Relaxed structures: amorphous SiO2/HfO2 with an oxide layer of 50% Ba and 50% Mo

Each slab has the added oxide between SiO2 below and HfO2 above. Learned potentials melted, quenched and relaxed it. DFT then relaxed only its middle, for up to 12 steps.

A slab (Ba4Hf24Mo4O112Si24), relaxed in r2SCAN:
168
Lattice="10.5 0 0 0 10.5 0 0 0 30" pbc="T T F"
O 8.393 4.509 5.017
O 8.244 7.063 5.007
O 7.973 9.884 5.092
O 0.347 5.81 5.228
O 7.394 2.097 5.359
O 5.726 4.216 5.492
O 3.001 4.612 5.521
Si 9.213 5.822 5.543
O 9.852 1.128 5.695
Si 7.237 3.66 5.796
Si 8.273 8.459 5.848
Si 8.248 0.815 5.868
O 0.649 3.451 5.939
Si 1.443 4.853 6.032
O 4.195 2.248 6.128
Si 4.308 3.884 6.215
O 9.821 8.393 6.285
Si 0.405 1.994 6.575
O 1.873 1.411 6.826
O 1.326 9.439 7.095
Si 3.43 1.327 7.216
O 9.158 5.789 7.17
O 7.431 8.527 7.264
O 3.8 10.243 7.32
O 7.784 0.582 7.421
O 7.485 3.846 7.408
O 1.698 5.361 7.562
Si 0.031 8.687 7.688
O 4.382 4.26 7.819
O 3.086 7.684 7.882
Si 2.68 9.255 7.943
O 10.147 2.132 7.971
Si 8.338 4.94 8.266
Si 7.905 9.722 8.302
Si 1.965 6.646 8.501
O 0.535 7.417 8.558
O 9.495 9.501 8.632
O 3.798 1.893 8.688
Si 4.286 3.37 9.187
O 9.36 4.117 9.209
Si 9.385 2.519 9.343
O 7.606 5.856 9.393
O 2.504 9.687 9.52
O 7.882 1.944 9.617
O 7.053 9.611 9.611
O 5.731 3.309 9.938
O 3.158 3.982 10.128
O 2.16 6.334 10.055
O 10.185 2.072 10.649
Si 6.632 2.16 10.646
O 5.572 0.913 10.798
Si 2.413 0.021 10.892
O 2.26 1.636 10.973
Si 7.997 6.107 10.988
Si 2.844 5.243 11.101
O 8.188 7.759 11.087
Si 7.295 9.075 11.113
O 4.257 5.977 11.416
O 0.899 10.297 11.529
O 9.365 5.58 11.588
Si 0.747 1.49 11.685
O 5.798 8.893 11.701
Ba 0.392 7.647 11.838
O 6.791 5.714 11.961
O 3.558 10.146 11.972
O 8.013 10.229 11.987
Si 5.145 10.359 11.971
O 7.379 2.26 12.127
O 1.888 4.973 12.34
Si 5.313 5.317 12.468
O 5.059 3.797 12.7
Si 7.423 0.879 13.017
O 0.657 2.068 13.133
O 2.622 7.765 13.227
O 5.839 0.476 13.309
Ba 10.079 4.296 13.696
Ba 3.205 2.716 13.895
O 5.052 6.231 13.864
O 9.789 9.063 13.868
O 8.325 0.833 14.329
Mo 3.751 7.382 14.462
O 4.457 8.875 14.932
Mo 9.162 9.807 15.293
O 5.119 4.037 15.519
O 10.466 6.148 15.701
O 2.756 6.919 15.907
O 3.071 1.471 16.07
O 8.559 8.281 16.088
O 0.055 10.314 16.146
O 2.065 4.082 16.237
O 7.433 5.499 16.457
O 7.71 0.151 16.735
Mo 5.919 4.542 16.916
Ba 2.672 9.596 16.866
Hf 1.427 5.731 17.053
Hf 9.057 6.571 17.107
O 6.878 3.07 17.394
O 5.017 6.1 17.43
Hf 2.745 2.632 17.517
O 10.155 4.924 17.837
O 0.38 7.437 18.112
O 4.446 3.59 18.265
O 0.854 2.397 18.449
Mo 7.502 10.268 18.423
O 6.385 8.807 18.558
O 2.968 0.855 18.679
O 3.803 8.099 18.828
O 8.914 9.252 18.77
O 5.827 0.878 18.955
Hf 5.538 7.079 19.05
O 2.102 4.869 19.099
O 8.3 6.768 19.145
Hf 6.857 2.694 19.332
O 8.202 1.178 19.39
Hf 0.148 4.061 19.566
O 6.264 4.974 19.555
O 8.579 3.743 19.704
Hf 10.081 7.905 19.887
Hf 1.274 1.153 20.013
Hf 3.858 4.314 20.196
Hf 4.291 0.87 20.322
O 2.846 2.569 20.458
O 0.017 10.022 20.539
Hf 7.972 5.392 20.736
O 10.039 5.838 20.733
O 4.444 6.402 20.678
Hf 3.177 8.328 20.688
O 5.321 2.759 20.774
O 2.542 10.205 20.75
O 1.371 7.498 20.92
O 0.286 2.587 20.999
O 5.006 9.655 21.124
O 7.126 6.927 21.881
O 9.394 8.103 22.045
O 8.836 4.157 22.298
O 3.76 4.492 22.436
O 6.391 1.111 22.545
Hf 10.185 10.022 22.51
O 3.778 1.113 22.595
O 9.098 1.215 22.573
O 6.288 4.557 22.554
O 3.828 7.962 22.56
O 1.006 4.585 22.778
Hf 0.337 6.581 22.761
Hf 5.268 2.839 22.931
Hf 10.436 2.783 23.038
Hf 5.374 6.372 22.961
O 1.078 0.926 23.103
O 1.1 8.53 23.308
Hf 5.175 10.051 23.274
Hf 7.949 7.793 23.633
O 5.973 8.32 23.763
Hf 7.86 4.485 23.956
O 9.253 6.218 23.969
Hf 7.728 1.172 24.109
Hf 2.554 4.588 24.081
O 8.688 9.693 24.072
Hf 2.653 1.308 24.242
Hf 2.794 7.934 24.218
O 6.622 2.924 24.439
O 3.901 2.909 24.471
O 3.979 6.2 24.48
O 6.823 6.159 24.459
O 1.524 6.343 24.522
O 9.097 2.842 24.591
O 1.423 2.918 24.643
O 3.355 9.889 24.666
O 6.112 0.229 24.849

A slab (Ba4Hf24Mo4O112Si24), relaxed in r2SCAN:
168
Lattice="10.5 0 0 0 10.5 0 0 0 30" pbc="T T F"
O 4.413 2.258 5.15
O 3.94 5.146 5.2
O 2.058 3.404 5.339
O 4.41 7.723 5.455
O 5.436 10.142 5.542
O 2.868 0.084 5.611
O 1.858 6.798 5.61
Si 3.628 3.621 5.684
O 9.622 7.086 5.658
O 0.536 1.276 5.848
O 7.02 7.79 5.816
Si 4.308 0.776 5.899
Si 3.434 6.524 5.936
O 0.703 9.109 6.029
Si 5.616 8.594 6.105
O 10.113 3.799 6.18
Si 0.883 2.815 6.268
O 7.891 5.193 6.289
Si 0.564 7.515 6.286
Si 1.424 10.497 6.347
Si 8.194 6.815 6.41
O 8.135 2.381 7.001
Si 8.693 3.921 6.953
O 3.928 3.719 7.273
O 4.317 1.161 7.491
O 3.536 6.479 7.546
O 5.439 8.671 7.722
O 1.507 2.741 7.785
O 0.491 7.145 7.883
O 1.609 0.13 7.969
O 6.822 0.281 8.019
O 8.406 7.182 7.99
Si 4.563 2.6 8.228
Si 7.302 1.797 8.285
O 6.127 2.892 8.325
O 8.848 4.271 8.514
Si 1.221 1.483 8.772
Si 9.74 7.282 8.929
Si 6.03 9.64 8.873
Si 3.367 6.764 9.11
O 10.191 1.563 9.249
O 2.882 8.34 9.386
O 4.098 2.818 9.738
O 7.809 1.799 9.824
O 4.716 6.228 9.822
O 0.029 8.432 9.802
O 7.103 8.891 9.838
O 1.989 6.239 9.882
O 4.863 10.19 9.865
Si 8.673 4.806 10.012
O 9.556 6.154 10.077
O 1.979 1.584 10.228
Si 1.521 7.827 10.179
O 7.135 5.157 10.348
Si 9.271 1.983 10.53
O 9.255 3.609 10.941
Si 3.237 2.28 10.975
Si 5.845 5.921 10.953
Si 7.11 8.668 11.485
Si 4.713 10.183 11.498
O 6.212 7.298 11.681
O 4.054 1.151 11.837
O 1.542 8.132 11.761
O 9.396 1.195 11.884
O 2.927 3.573 11.934
O 5.243 4.827 12.028
O 6.237 9.993 12.05
O 8.497 8.535 12.163
O 3.882 8.973 12.153
O 3.2 6.327 12.548
Si 3.736 4.812 12.647
Si 2.815 7.907 12.786
Ba 10.309 9.599 13.233
Ba 7.37 2.197 13.282
O 3.793 4.428 14.244
O 2.306 8.267 14.225
O 5.526 0.941 14.615
O 9.187 0.938 14.831
O 9.471 5.554 14.806
O 5.598 6.51 14.829
O 2.701 1.095 15.157
O 6.494 4.002 15.321
Mo 5.128 5.043 15.489
Mo 4.303 1.164 15.836
O 9.725 8.087 15.884
Mo 9.454 6.39 16.283
Ba 1.885 3.656 16.416
Mo 9.411 1.363 16.523
O 4.379 2.778 16.525
O 9.75 3.067 16.467
Ba 1.881 8.566 16.655
O 4.207 5.484 17.025
O 0.415 0.553 17.135
O 0.556 5.918 17.114
O 7.885 6.022 17.116
O 7.793 0.903 17.2
O 4.347 10.469 17.233
O 2.346 1.859 18.934
O 5.936 4.473 18.927
O 2.333 4.554 18.901
O 9.456 1.891 19.002
O 9.413 4.624 19.026
O 5.841 7.011 18.975
O 2.416 7.095 18.953
O 9.465 7.131 19.007
O 2.276 9.818 18.975
O 5.852 1.501 19.135
O 9.419 9.886 19.067
Hf 3.965 0.597 19.201
Hf 7.77 0.652 19.243
Hf 4.169 5.664 19.152
Hf 7.625 5.711 19.195
Hf 0.629 5.778 19.309
Hf 0.616 0.498 19.363
O 7.349 9.479 20.306
O 4.314 9.482 20.356
Hf 5.891 3.108 20.477
Hf 2.374 3.185 20.514
Hf 9.405 3.242 20.537
Hf 2.39 8.38 20.497
Hf 9.358 8.421 20.479
Hf 5.853 8.173 20.572
O 4.149 4.256 20.662
O 7.614 4.258 20.735
O 0.666 4.319 20.797
O 0.64 9.513 20.807
O 7.652 6.979 20.943
O 4.041 1.742 20.958
O 0.661 1.77 20.977
O 7.709 1.757 20.962
O 0.68 7.021 20.96
O 4.094 6.959 20.965
O 2.386 2.899 22.637
O 5.887 2.897 22.634
O 9.387 2.897 22.635
O 5.885 8.148 22.639
O 9.391 8.147 22.642
O 2.386 8.15 22.644
O 2.389 0.372 22.834
O 5.889 0.371 22.831
O 9.392 0.37 22.834
O 2.388 5.624 22.837
O 5.887 5.623 22.835
O 9.39 5.622 22.834
Hf 0.64 1.487 23.121
Hf 4.139 1.487 23.119
Hf 7.641 1.485 23.119
Hf 0.639 6.738 23.128
Hf 4.138 6.738 23.127
Hf 7.639 6.736 23.125
Hf 5.888 4.148 24.22
Hf 9.389 4.148 24.221
Hf 2.387 4.15 24.223
Hf 2.389 9.403 24.227
Hf 5.889 9.401 24.223
Hf 9.391 9.4 24.225
O 0.641 0.047 24.65
O 4.138 0.049 24.647
O 7.64 0.048 24.646
O 0.636 2.855 24.593
O 4.14 2.856 24.59
O 7.638 2.856 24.588
O 7.638 5.296 24.648
O 0.636 8.105 24.603
O 4.144 8.107 24.599
O 7.636 8.108 24.594
O 0.638 5.295 24.65
O 4.137 5.296 24.65

A slab (Ba4Hf24Mo4O112Si24), relaxed in r2SCAN:
168
Lattice="10.5 0 0 0 10.5 0 0 0 31" pbc="T T F"
O 0.461 9.756 5.49
O 0.655 1.933 5.595
O 9.621 7.134 5.685
O 3.019 0.403 5.922
O 9.746 4.379 5.989
Si 1.363 0.512 6.099
Si 9.87 8.713 6.183
O 8.379 9.39 6.173
Si 10.28 2.947 6.58
Si 9.252 5.818 6.633
O 5.738 10.232 6.602
O 7.651 5.815 7.038
O 3.642 8.702 7.041
Si 4.124 10.233 6.98
O 8.962 2.128 7.118
O 4.944 6.432 7.116
Si 7.14 9.61 7.23
O 2.16 6.698 7.579
O 0.056 8.493 7.636
O 1.25 0.537 7.715
Si 6.43 6.566 7.831
Si 3.674 7.267 7.751
O 0.745 3.134 7.895
O 6.796 8.162 7.894
O 10.139 5.967 7.989
Si 0.728 7.141 8.232
O 7.773 0.113 8.344
O 4.055 0.388 8.473
Si 8.644 1.46 8.57
Si 0.999 1.764 8.752
O 3.961 7.389 9.346
O 10.051 1.339 9.394
O 6.143 5.999 9.352
O 7.747 2.505 9.461
O 2.294 1.966 9.62
O 0.853 7.314 9.821
Si 3.634 0.703 10.082
Si 5.149 6.804 10.32
O 2.455 10.227 10.732
O 4.972 10.342 10.744
O 9.072 4.464 10.822
Si 8.005 3.207 10.899
O 8.82 7.719 10.897
O 4.043 2.084 11.044
Ba 2.315 4.098 11.123
Si 10.433 7.554 11.139
O 6.113 7.726 11.202
O 4.572 5.664 11.342
O 6.622 3.916 11.409
Si 7.555 8.195 11.818
O 0.417 8.9 11.832
O 8.682 2.159 11.912
O 0.235 6.152 11.958
O 7.313 9.779 11.952
Si 1.449 10.146 12.003
O 0.657 1.058 12.085
Si 5.81 10.369 12.121
Si 9.786 4.85 12.244
Si 5.58 4.75 12.309
O 6.017 1.421 12.616
Si 4.581 2.14 12.583
O 0.212 3.566 12.65
Si 10.028 1.981 12.859
O 4.508 3.716 12.934
O 7.794 7.626 13.307
O 2.255 9.734 13.348
O 8.733 5.169 13.376
O 4.948 9.699 13.371
O 6.196 5.624 13.474
O 3.565 1.424 13.583
Si 7.631 6.169 14.013
Si 3.568 10.354 14.052
O 9.726 1.512 14.296
O 7.955 3.517 15.575
O 2.893 4.974 15.601
O 7.814 6.256 15.579
O 3.658 10.184 15.637
O 1.843 1.449 15.848
O 4.872 6.954 15.933
Mo 4.231 5.439 16.549
O 5.524 4.15 16.557
Ba 5.931 9.211 16.554
Ba 9.714 1.545 16.737
Mo 8.308 4.715 16.748
O 9.991 4.506 16.941
Mo 2.778 0.8 17.16
O 6.811 1.258 17.385
O 0.232 7.401 17.371
O 8.423 8.984 17.496
O 3.724 2.255 17.657
O 1.362 0.29 18.141
Hf 5.773 2.704 18.079
O 8.127 6.327 18.148
O 7.635 3.825 18.247
O 4.094 10.205 18.17
O 3.87 5.593 18.295
Mo 9.391 7.735 18.328
O 9.926 8.973 19.688
Ba 7.63 10.49 19.708
O 5.736 4.019 19.831
O 5.602 1.559 19.875
O 9.756 1.306 20.041
O 9.548 4.06 20.098
Hf 7.675 5.133 20.109
O 6.025 6.466 20.144
O 9.559 6.57 20.061
Hf 4.101 0.133 20.184
O 2.408 1.363 20.201
O 2.413 4.058 20.15
O 2.285 6.53 20.195
Hf 4.113 5.328 20.351
Hf 0.819 0.041 20.452
O 2.593 9.328 20.495
Hf 0.718 5.111 20.558
O 5.359 9.242 20.735
Hf 5.905 2.632 21.636
Hf 9.405 2.564 21.598
O 7.604 3.77 21.595
O 7.814 8.883 21.622
Hf 2.477 2.681 21.7
Hf 6.15 7.72 21.688
Hf 2.282 7.791 21.689
Hf 9.462 7.856 21.683
O 4.233 3.872 21.89
O 0.592 9.039 21.926
O 0.688 3.739 22.007
O 4.169 6.733 22.03
O 0.722 1.218 22.142
O 4.215 1.222 22.096
O 7.666 1.35 22.079
O 7.812 6.372 22.062
O 0.661 6.449 22.151
O 2.451 2.387 23.782
O 5.952 2.388 23.782
O 9.454 2.386 23.785
O 2.454 7.637 23.78
O 5.956 7.639 23.779
O 9.456 7.638 23.778
O 2.454 5.111 23.977
O 5.951 5.11 23.977
O 9.45 5.11 23.979
O 2.453 10.36 23.975
O 5.955 10.362 23.976
O 9.453 10.359 23.978
Hf 0.702 0.974 24.266
Hf 4.204 0.975 24.264
Hf 7.705 0.975 24.267
Hf 0.702 6.224 24.262
Hf 4.203 6.226 24.263
Hf 7.701 6.224 24.265
Hf 2.452 3.638 25.367
Hf 5.95 3.638 25.367
Hf 9.452 3.638 25.368
Hf 2.453 8.888 25.364
Hf 5.954 8.889 25.364
Hf 9.453 8.886 25.366
O 0.703 2.342 25.739
O 4.202 2.342 25.737
O 7.704 2.343 25.739
O 0.702 7.592 25.733
O 4.205 7.594 25.735
O 7.703 7.593 25.735
O 0.702 4.784 25.79
O 4.202 4.784 25.791
O 7.699 4.784 25.793
O 0.704 10.033 25.792
O 4.202 10.034 25.789
O 7.702 10.035 25.794

A slab (Ba4Hf24Mo4O112Si24), relaxed in r2SCAN:
168
Lattice="10.5 0 0 0 10.5 0 0 0 30" pbc="T T F"
O 3.448 8.718 5.03
O 0.634 7.739 5.185
O 6.03 9.548 5.16
O 8.596 8.468 5.518
O 4.009 0.845 5.626
Si 4.506 9.771 5.741
O 7.993 0.663 5.791
Si 2.166 7.961 5.756
O 9.42 3.087 5.91
Si 7.485 9.611 5.933
O 9.349 5.873 6.001
O 2.666 6.396 5.982
O 3.148 3.468 6.093
Si 9.773 7.464 6.074
O 10.472 0.589 6.176
Si 9.185 1.55 6.469
Si 3.411 1.947 6.689
Si 9.834 4.478 6.715
Si 2.521 4.906 6.69
O 0.948 4.583 6.864
O 1.863 9.152 6.87
Si 1.078 0.036 7.231
O 2.069 1.305 7.347
O 4.611 9.432 7.339
O 7.209 9.273 7.495
O 10.144 7.732 7.651
O 4.399 2.02 7.986
O 3.348 5.159 8.047
O 8.902 1.745 8.07
O 9.188 4.302 8.204
Si 5.838 8.989 8.293
O 0.243 10.16 8.571
O 5.655 7.423 8.682
Si 10.313 8.642 8.988
Si 9.291 2.933 9.113
Si 3.81 1.997 9.527
Si 3.254 4.969 9.638
O 0.282 2.673 9.739
O 5.922 9.795 9.701
O 3.164 3.42 9.85
O 3.397 7.825 9.892
O 8.982 8.646 9.914
Si 4.842 7.115 10.047
O 0.871 7.997 9.978
O 2.519 1.119 10.096
O 8.204 3.005 10.291
O 4.644 5.538 10.269
O 5.109 1.813 10.441
O 1.998 5.691 10.353
Si 2.093 7.303 10.734
Si 1.241 1.91 10.822
O 5.51 7.812 11.341
Si 6.045 9.333 11.252
Si 8.765 8.334 11.482
O 0.335 0.895 11.728
O 8.419 6.768 11.731
Si 7.955 3.085 11.889
O 7.518 9.284 11.886
Si 5.365 1.497 11.999
O 1.818 2.971 11.957
O 5.205 10.369 12.168
O 6.864 1.967 12.331
O 7.273 4.508 12.256
O 2.166 7.484 12.297
O 9.954 8.674 12.53
O 9.378 2.951 12.656
O 4.247 2.127 12.938
Si 7.802 5.856 12.949
Si 2.712 2.542 13.288
Mo 10.236 1.399 13.531
O 8.766 0.587 13.592
Ba 0.915 5.543 13.645
O 6.481 6.717 13.553
O 1.924 1.26 13.845
Ba 2.969 9.298 14.048
Si 10.034 8.8 14.143
O 2.799 3.862 14.184
O 8.744 5.697 14.212
O 8.485 8.692 14.746
O 0.237 10.157 14.699
O 0.516 7.777 14.864
Mo 6.847 7.919 14.887
O 5.592 9.071 14.854
O 10.349 2.413 15.019
O 5.272 3.976 15.64
O 3.148 5.929 15.686
Mo 3.618 4.285 16.071
O 6.668 7.133 16.413
O 2.487 2.814 16.483
Ba 7.792 4.722 16.623
O 2.567 8.836 16.579
Hf 0.695 9.004 16.781
Hf 0.67 2.287 16.952
O 10.043 7.522 17.347
O 0.055 0.405 17.402
O 10.011 3.773 17.385
O 4.668 0.545 17.481
O 3.827 4.553 17.883
Ba 4.37 7.486 17.965
O 1.022 2.349 19.041
O 6.054 5.329 19.041
O 8.708 5.609 19.023
O 6.193 9.482 19.005
Mo 5.04 0.415 19.124
O 6.19 2.124 19.082
O 0.932 9.029 19.054
O 8.971 2.061 19.244
O 0.77 5.638 19.229
O 8.864 9.204 19.206
Hf 9.923 7.321 19.299
Hf 10.009 0.315 19.499
Hf 4.888 3.732 19.489
Hf 9.936 3.973 19.453
O 3.827 1.869 19.836
O 3.654 9.865 19.759
O 3.138 7.265 20.236
O 3.238 4.144 20.615
Hf 7.268 5.706 20.626
Hf 7.504 2.077 20.733
Hf 2.109 2.332 20.7
Hf 2.019 5.732 20.738
Hf 2.12 8.964 20.663
Hf 7.371 9.091 20.702
O 8.52 7.354 20.823
O 8.465 3.928 20.887
O 1.036 0.431 21.012
O 6.039 0.442 21.123
O 8.623 0.358 21.057
O 0.73 3.873 21.166
O 5.965 3.852 21.194
O 0.725 7.437 21.174
O 6.068 7.442 21.153
O 1.929 2.171 22.814
O 7.179 2.161 22.815
O 1.931 5.66 22.808
O 7.18 5.663 22.811
O 1.931 9.163 22.813
O 7.181 9.157 22.814
O 4.654 2.161 23.007
O 9.902 2.166 23.005
O 4.655 5.661 23.005
O 9.905 5.663 23.001
O 4.655 9.16 23.005
O 9.907 9.166 23.007
Hf 0.519 0.416 23.297
Hf 5.77 0.41 23.298
Hf 0.522 3.915 23.295
Hf 5.77 3.912 23.297
Hf 0.522 7.412 23.292
Hf 5.773 7.41 23.298
Hf 3.185 2.162 24.396
Hf 8.435 2.163 24.398
Hf 3.186 5.66 24.393
Hf 8.438 5.661 24.395
Hf 3.186 9.159 24.395
Hf 8.437 9.161 24.396
O 1.893 0.418 24.767
O 4.333 0.409 24.82
O 7.142 0.411 24.767
O 9.583 0.414 24.823
O 1.894 3.918 24.77
O 4.335 3.911 24.821
O 7.145 3.915 24.767
O 9.586 3.913 24.82
O 1.895 7.412 24.764
O 4.335 7.41 24.821
O 7.145 7.412 24.771
O 9.587 7.411 24.817

A slab (Ba4Hf24Mo4O112Si24), relaxed in r2SCAN:
168
Lattice="10.5 0 0 0 10.5 0 0 0 30" pbc="T T F"
O 6.463 9.793 5.148
O 0.962 0.732 5.202
O 8.982 10.395 5.209
O 3.79 0.089 5.43
O 9.45 2.54 5.45
O 8.366 7.775 5.386
O 7.145 3.904 5.529
Si 7.912 9.303 5.727
Si 9.97 1.032 5.809
O 9.337 5.275 5.759
O 4.889 5.607 5.832
O 4.597 8.189 5.876
Si 5.062 9.721 5.986
Si 2.286 0.317 6.066
O 4.737 3.018 6.072
Si 8.681 3.822 6.097
Si 5.747 4.28 6.264
Si 9.066 6.73 6.441
Si 4.341 6.861 6.737
O 0.046 7.358 6.771
O 1.889 9.407 6.777
O 2.49 1.681 6.939
O 2.732 6.909 7.082
Si 3.699 2.698 7.262
Si 1.471 7.931 7.335
O 9.979 0.842 7.425
O 7.829 9.237 7.361
O 5.452 10.163 7.525
O 8.748 3.639 7.717
O 8.011 6.479 7.7
O 3.157 4.156 7.802
O 6.177 4.528 7.815
O 5.326 6.929 8.047
O 0.675 4.201 8.441
Si 6.609 5.971 8.421
Si 6.807 9.943 8.415
O 4.516 2.015 8.481
O 1.197 8.242 8.857
O 7.888 0.538 8.954
Si 9.487 0.731 8.961
Si 9.755 3.671 8.955
Si 2.152 4.397 9.078
O 9.897 2.174 9.57
O 1.952 0.315 9.716
O 5.76 10.217 9.792
Si 5.102 1.295 9.866
O 2.336 5.81 9.857
Si 1.133 9.423 9.944
O 10.096 10.002 9.855
O 6.765 5.903 10.007
O 2.333 3.115 10.068
O 9.218 4.697 10.053
O 6.343 2.177 10.421
Si 2.254 1.62 10.674
O 3.859 1.27 10.983
O 1.848 8.525 11.114
Si 1.886 6.797 11.169
O 0.303 6.509 11.294
Si 9.753 5.319 11.466
Si 6.896 5.639 11.635
O 1.065 1.661 11.806
Si 7.087 2.486 11.846
O 8.702 2.174 11.944
O 6.7 4.053 12.073
O 8.428 5.954 12.108
O 0.015 4.073 12.162
O 2.903 6.546 12.337
O 5.826 6.511 12.381
Si 10.255 2.499 12.479
Ba 4.522 8.692 12.462
O 6.327 1.53 12.897
Ba 4.27 5.134 13.947
O 10.341 2.284 14.052
Si 5.843 1.162 14.419
O 5.447 10.103 14.445
O 4.356 1.98 14.549
O 0.328 5.642 14.635
O 0.652 8.334 14.627
O 4.938 7.514 14.922
O 8.421 3.905 15.298
O 2.121 3.483 15.446
O 6.856 1.712 15.491
O 1.984 0.618 15.551
Hf 10.438 3.779 15.599
Ba 9.63 10.424 15.562
Mo 2.991 1.96 15.788
Mo 0.641 7.045 15.797
O 7.352 8.953 15.888
Mo 5.653 8.665 16.067
O 5.597 4.077 16.154
O 2.28 6.792 16.312
Mo 7.245 3.532 16.61
O 10.321 2.225 16.892
O 10.376 5.282 17.002
O 10.174 8.205 17.042
O 4.544 9.791 16.98
O 3.565 2.082 17.451
O 7.835 2.26 17.746
O 7.798 4.855 17.69
O 5.646 7.638 17.661
Ba 4.196 5.445 18.068
Hf 9.59 1.747 18.766
Hf 9.565 5.496 18.824
O 8.574 10.376 18.779
O 0.537 0.134 18.858
O 5.557 3.383 18.986
O 8.406 7.215 18.989
Hf 4.71 8.944 18.981
O 5.891 0.199 19.095
O 0.519 6.971 19.103
Hf 9.854 8.744 19.078
O 10.43 3.61 19.164
Hf 4.484 1.67 19.329
O 3.334 7.609 19.5
O 3.362 10.346 19.549
O 2.594 5.058 20.035
O 2.7 2.151 20.223
O 8.082 1.978 20.314
Hf 7.369 0.058 20.442
O 8.171 5.101 20.358
Hf 1.646 0.259 20.483
Hf 1.325 3.629 20.586
Hf 6.742 3.645 20.554
Hf 1.839 6.871 20.56
O 5.88 8.61 20.692
Hf 7.42 7.021 20.762
O 0.782 8.863 20.843
O 8.476 8.852 20.781
O 0.27 1.757 20.936
O 5.535 1.878 21.039
O 0.28 5.387 21.03
O 5.78 5.457 20.964
O 9.01 0.092 22.544
O 9.01 3.588 22.544
O 9.012 7.085 22.542
O 3.757 0.086 22.558
O 3.758 3.575 22.565
O 3.76 7.074 22.558
O 6.281 0.088 22.742
O 6.283 3.586 22.748
O 1.038 7.088 22.749
O 6.284 7.084 22.738
O 1.035 0.088 22.754
O 1.036 3.586 22.757
Hf 5.163 1.836 23.044
Hf 10.419 1.838 23.036
Hf 5.165 5.334 23.043
Hf 10.421 5.338 23.032
Hf 5.167 8.834 23.035
Hf 10.422 8.838 23.033
Hf 2.503 0.084 24.145
Hf 7.751 0.088 24.127
Hf 2.501 3.583 24.149
Hf 7.754 3.588 24.129
Hf 2.502 7.083 24.143
Hf 7.754 7.087 24.124
O 3.794 1.828 24.522
O 9.041 1.841 24.501
O 3.793 5.332 24.517
O 9.042 5.341 24.496
O 3.794 8.829 24.506
O 9.041 8.838 24.494
O 1.351 1.835 24.573
O 6.602 1.837 24.563
O 1.35 5.338 24.569
O 6.603 5.341 24.563
O 1.351 8.835 24.571
O 6.603 8.838 24.557
